Relaxed structures: Pm-3m Ti3AlC(100) on Fm-3m MgO(100)

1 cell of Ti3AlC(100) on 2 of MgO(100), with [001] along [001]; the film is strained by +0.5% and +0.5% in the plane and −0.2% along its normal. The learned potential PET-MAD placed the film on the substrate, for up to three pairs of terminations. DFT then relaxed up to 6 Å on each side of the interface, with the rest of the substrate held and the rest of the film rigid, and the same atoms of each slab alone.

The interface (3 Al, 3 C, 18 Mg, 18 O and 9 Ti atoms), relaxed in r2SCAN+rVV10:
51
Lattice="2.9591 2.9591 0 -2.9591 2.9591 0 0 0 43.2" pbc="T T F"
O 1.477 1.479 6.975
Mg -0.003 2.959 6.991
Mg 2.956 2.959 6.991
O 1.477 4.438 6.975
Mg 1.477 1.479 9.079
O -0.003 2.958 9.098
O 2.956 2.959 9.098
Mg 1.477 4.439 9.079
O 1.478 1.479 11.191
Mg -0.002 2.959 11.174
Mg 2.957 2.959 11.174
O 1.478 4.438 11.191
O 0 0 13.274
Mg -1.48 1.48 13.274
Mg 1.48 1.48 13.274
O 0 2.959 13.274
Mg 0 0 15.366
O -1.48 1.48 15.366
O 1.48 1.48 15.366
Mg 0 2.959 15.366
O 0 0 17.458
Mg -1.48 1.48 17.458
Mg 1.48 1.48 17.458
O 0 2.959 17.458
Mg 0 0 19.555
O -1.479 1.479 19.555
O 1.48 1.479 19.555
Mg 0 2.959 19.555
Mg -1.479 1.479 21.652
O -2.959 2.959 21.654
O 0 2.959 21.651
Mg -1.479 4.438 21.652
O -1.479 1.479 23.748
O -1.479 4.438 23.748
Mg -2.958 2.958 23.752
Mg 0.001 2.958 23.76
C 0.001 2.958 25.945
Ti -1.478 1.478 25.981
Ti -1.478 4.437 25.981
Al -2.957 2.957 28.05
Ti 0.002 2.957 28.082
Ti -1.477 1.477 30.167
C 0.002 2.957 30.151
Ti -1.478 4.436 30.166
Ti 0.004 2.956 32.235
Al 0.001 5.917 32.231
C -0.001 2.955 34.307
Ti -1.477 4.438 34.294
Ti 1.48 4.434 34.293
Al -2.956 2.958 36.224
Ti 0.001 2.959 36.313

The strained slab of Pm-3m Ti3AlC(100) alone (3 Al, 3 C and 9 Ti atoms), relaxed in r2SCAN+rVV10:
15
Lattice="2.9591 2.9591 0 -2.9591 2.9591 0 0 0 24" pbc="T T F"
C 0.007 2.947 6.734
Ti -1.472 4.426 7.017
Ti 1.487 4.426 7.017
Al 0.007 5.905 8.941
Ti 0.007 2.946 8.955
C 0.007 2.946 11.03
Ti -1.472 4.426 11.035
Ti 1.487 4.426 11.035
Ti 0.009 2.946 13.117
Al 0.006 5.906 13.113
C 0.005 2.945 15.188
Ti -1.471 4.428 15.176
Ti 1.485 4.424 15.175
Al 0.008 5.907 17.106
Ti 0.007 2.949 17.195

The interface (3 Al, 3 C, 18 Mg, 18 O and 9 Ti atoms), relaxed in r2SCAN+rVV10:
51
Lattice="2.9591 2.9591 0 -2.9591 2.9591 0 0 0 43.2" pbc="T T F"
O 1.477 1.479 6.914
Mg -0.003 2.959 6.93
Mg 2.956 2.959 6.93
O 1.477 4.438 6.914
Mg 1.477 1.479 9.018
O -0.003 2.958 9.037
O 2.956 2.959 9.037
Mg 1.477 4.439 9.018
O 1.478 1.479 11.13
Mg -0.002 2.959 11.113
Mg 2.957 2.959 11.113
O 1.478 4.438 11.13
O 0 0 13.213
Mg -1.48 1.48 13.213
Mg 1.48 1.48 13.213
O 0 2.959 13.213
Mg 0 0 15.305
O -1.48 1.48 15.305
O 1.48 1.48 15.305
Mg 0 2.959 15.305
O 0 0 17.398
Mg -1.48 1.48 17.398
Mg 1.48 1.48 17.398
O 0 2.959 17.398
O -1.479 1.479 19.502
Mg -2.958 2.959 19.497
Mg 0.001 2.959 19.497
O -1.479 4.438 19.497
Mg -1.478 1.479 21.597
O -2.958 2.959 21.604
O 0.001 2.959 21.604
Mg -1.478 4.438 21.591
O -1.478 4.438 23.637
Mg -2.957 2.958 23.724
Mg 0.002 2.958 23.724
O -1.478 1.479 23.764
Ti -1.477 1.479 25.948
Al -1.477 4.438 26.071
C -1.476 1.478 28.012
Ti -2.956 2.958 27.956
Ti 0.003 2.958 27.956
Ti -1.476 1.478 30.052
Al -1.476 4.437 30.067
C -1.477 1.479 32.142
Ti -2.956 2.959 32.131
Ti 0.003 2.957 32.13
Ti -1.476 1.479 34.191
Al -1.475 4.44 34.22
Ti -2.954 2.957 36.107
Ti 0.004 2.959 36.108
C -1.474 1.48 36.393

The strained slab of Pm-3m Ti3AlC(100) alone (3 Al, 3 C and 9 Ti atoms), relaxed in r2SCAN+rVV10:
15
Lattice="2.9591 2.9591 0 -2.9591 2.9591 0 0 0 24" pbc="T T F"
Ti -1.471 1.477 6.74
Al -1.471 4.436 6.847
C -1.472 1.477 8.78
Ti -2.951 2.957 8.777
Ti 0.008 2.956 8.777
Ti -1.471 1.477 10.853
Al -1.471 4.436 10.866
C -1.472 1.477 12.945
Ti -2.951 2.957 12.935
Ti 0.008 2.955 12.933
Ti -1.471 1.477 14.994
Al -1.47 4.438 15.023
Ti -2.949 2.955 16.91
Ti 0.009 2.957 16.912
C -1.469 1.478 17.197
